Relaxed surfaces of HgBaCd2GeS6 (Cc)

Miller indices refer to the conventional cell with roughly a = 13.4 Å, b = 7.4 Å, c = 12.5 Å, beta = 107.7°. A slab's termination, or an adsorbate's site, needn't be the most stable one. Unless it was free, the lattice is the bulk crystal's, which may come from another functional.

A (100) slab (4 Ba, 8 Cd, 4 Ge, 4 Hg and 24 S atoms), relaxed in r2SCAN with the first 20 atoms held:
44
Lattice="7.4716 0 0 0 12.4712 0 0 0 26.096" pbc="T T F"
S 2.327 4.403 10.616
S 5.144 10.638 10.616
S 5.338 2.107 10.934
S 2.134 8.343 10.934
S 1.556 0.044 11.631
S 5.915 6.28 11.631
Cd 6.508 0.002 11.736
Cd 0.964 6.237 11.736
Hg 2.62 2.3 11.875
Hg 4.851 8.536 11.875
S 1.744 5.807 14.221
S 5.727 12.042 14.221
S 7.052 2.931 14.312
Ba 4.873 5.276 14.345
S 0.419 9.166 14.312
Ba 2.599 11.511 14.345
S 3.206 2.501 14.43
S 4.266 8.736 14.43
Ge 1.462 3.731 15.067
Ge 6.01 9.967 15.067
S 5.435 3.749 7.799
S 2.036 9.985 7.799
Ba 1.049 3.372 7.988
Ba 6.422 9.608 7.988
S 6.922 0.486 8.139
S 3.214 1.032 8.12
S 0.55 6.722 8.139
S 4.258 7.268 8.12
Ge 5.215 1.723 8.694
Ge 2.257 7.958 8.694
Cd 4.626 5.266 9.628
Cd 2.846 11.502 9.628
Cd 6.712 1.04 16.034
Cd 0.76 7.276 16.034
S 1.401 0.107 17.095
S 6.07 6.342 17.095
Cd 3.178 1.951 17.178
Cd 4.294 8.187 17.178
S 1.611 3.939 17.27
S 5.861 10.175 17.27
Hg 6.05 4.049 17.675
Hg 1.422 10.285 17.675
S 5.458 1.807 18.132
S 2.013 8.042 18.132

A (20-1) slab (4 Ba, 8 Cd, 4 Ge, 4 Hg and 24 S atoms), relaxed in r2SCAN with the first 16 atoms held:
44
Lattice="7.4716 0 0 3.7358 12.2326 0 0 0 28.7159" pbc="T T F"
Hg 2.62 2.011 12.054
S 2.327 4.462 12.063
Ge 9.746 8.481 12.304
Ba 6.334 10.176 12.484
S 9.463 10.695 12.653
S 5.915 5.544 13.902
Cd 8.435 5.454 13.97
S 3.206 0.863 14.345
S 9.605 7.671 14.371
S 7.052 1.292 14.466
Cd 10.393 11.045 15.02
Hg 4.851 7.35 15.276
S 5.144 9.8 15.285
Ge 1.462 1.587 15.526
Ba 4.873 3.282 15.707
S 1.744 3.801 15.875
S 3.551 3.081 7.807
S 7.248 2.748 7.863
S 9.275 11.465 8.07
Cd 3.718 0.823 8.914
Ge 5.433 3.441 8.928
Ba 8.885 5.023 9.187
S 5.704 5.552 9.446
Cd 7.143 0.737 9.475
Hg 8.765 9.706 9.485
S 1.871 0.151 10.462
S 5.335 2.118 10.767
S 8.057 7.893 10.869
S 4.116 8.157 11.184
Cd 4.631 5.675 11.753
S 9.092 10.598 17.248
Cd 6.469 10.648 17.301
S 1.647 0.741 17.55
S 4.331 6.124 17.456
S 7.857 6.754 17.598
Hg 5.993 0.508 17.985
Cd 8.34 4.246 18.321
S 6.148 2.805 18.547
Ge 6.004 7.09 18.718
S 5.516 9.196 19.157
Cd 4.416 4.16 19.741
Ba 2.643 7.509 19.67
S 2.13 4.493 20.4
S 5.73 6.132 20.669

A (11-1) slab (4 Ba, 8 Cd, 4 Ge, 4 Hg and 24 S atoms), relaxed in r2SCAN with the first 19 atoms held:
44
Lattice="7.61 0 0 0.6668 12.7729 0 0 0 26.2437" pbc="T T F"
Ge 7.181 9.155 10.734
S 5.472 10.448 11.343
Ge 2.644 3.028 11.393
S 6.885 7.133 11.697
S 1.418 9.876 11.743
S 2.625 0.826 11.897
Cd 0.957 12.365 11.93
S 4.629 3.659 12.174
S 0.883 3.952 12.284
Cd 1.665 6.401 12.284
S 6.587 0.311 13.96
Cd 4.102 0.685 13.993
Ba 5.312 8.627 14.016
S 2.81 6.896 14.465
S 3.599 11.26 14.634
Hg 4.127 4.787 14.778
Ba 0.457 2.705 15.202
S 6.59 5.587 15.233
S 3.49 2.559 15.628
S 3.507 10.646 7.762
S 6.196 4.442 8.314
Ba 1.085 6.094 8.498
S 7.301 8.971 8.523
Cd 1.241 10.965 8.531
Hg 7.567 2.614 9.106
S 2.543 3.146 9.138
Ba 4.095 0.207 9.319
S 7.136 0.229 9.511
Hg 3.722 9.247 9.804
S 3.288 6.89 10.327
Cd 5.316 5.359 10.48
S 7.238 9.256 16.236
Hg 7.603 11.705 16.382
Cd 1.671 7.785 16.669
Ge 3.479 11.525 16.827
S 1.212 0.181 17.36
Ge 6.826 5.278 17.51
Cd 4.859 1.907 17.572
Cd 5.481 8.476 17.814
S 3.21 9.535 17.82
S 5.358 12.229 17.846
S 1.313 5.717 17.938
S 6.883 3.103 18.08
S 5.186 6.212 18.606

A (20-3) slab (6 Ba, 12 Cd, 6 Ge, 6 Hg and 36 S atoms), relaxed in r2SCAN with the first 30 atoms held:
66
Lattice="7.4716 0 0 3.7358 20.0394 0 0 0 29.7121" pbc="T T F"
Ge 2.274 5.613 12.253
S 3.206 13.17 12.85
S 7.052 13.421 13.219
S 2.134 3.663 13.315
S 9.799 17.394 13.417
Ba 6.334 6.795 13.481
Cd 2.772 9.576 13.548
S 5.292 9.689 13.554
Hg 4.851 2.835 13.801
S 1.991 7.084 13.944
Cd 4.55 18.517 14.015
Ge 8.933 12.965 14.22
S 4.266 0.482 14.817
S 0.419 0.733 15.186
S 9.073 11.015 15.282
S 5.144 4.706 15.384
Ba 4.873 14.147 15.448
Cd 8.435 16.927 15.515
S 5.915 17.04 15.521
Hg 6.356 10.187 15.768
S 9.216 14.435 15.911
Cd 2.922 5.829 15.982
Ge 6.01 0.277 16.187
S 6.942 7.834 16.784
S 3.317 8.084 17.153
S 9.605 18.366 17.249
Ba 2.599 1.459 17.416
S 6.063 12.057 17.351
Cd 6.508 4.239 17.482
S 1.556 4.352 17.488
S 6.662 18.588 8.742
Hg 2.479 0.834 8.767
S 1.99 3.056 9.283
S 10.479 18.611 9.26
Ge 4.89 18.244 10.161
Cd 4.118 3.645 10.444
S 8.001 5.873 10.818
Hg 8.502 8.179 10.76
S 5.507 16.295 10.988
S 4.132 6.06 11.165
S 9.073 10.37 11.236
S 5.793 2.209 11.516
Ba 8.47 19.255 11.492
Cd 0.883 2.207 11.583
S 5.341 19.761 11.877
Hg 3.527 15.545 12.226
Cd 6.962 11.099 12.407
Hg 4.96 17.449 17.841
S 5.805 1.591 18.027
Cd 8.294 13.147 18.029
Ge 5.191 7.609 18.249
S 4.166 15.147 18.569
S 7.646 15.435 19.102
S 5.276 5.634 19.158
Ba 8.571 9.044 19.183
S 5.271 19.385 19.343
Cd 4.591 11.41 19.365
Cd 10.154 19.534 19.624
S 9.605 11.886 19.69
S 5.454 9.059 19.918
Ge 5.784 14.866 20.162
Cd 6.866 18.057 20.819
S 5.548 12.955 21.156
Ba 9.952 15.044 21.187
S 9.183 18.268 21.447
S 5.382 16.297 21.805
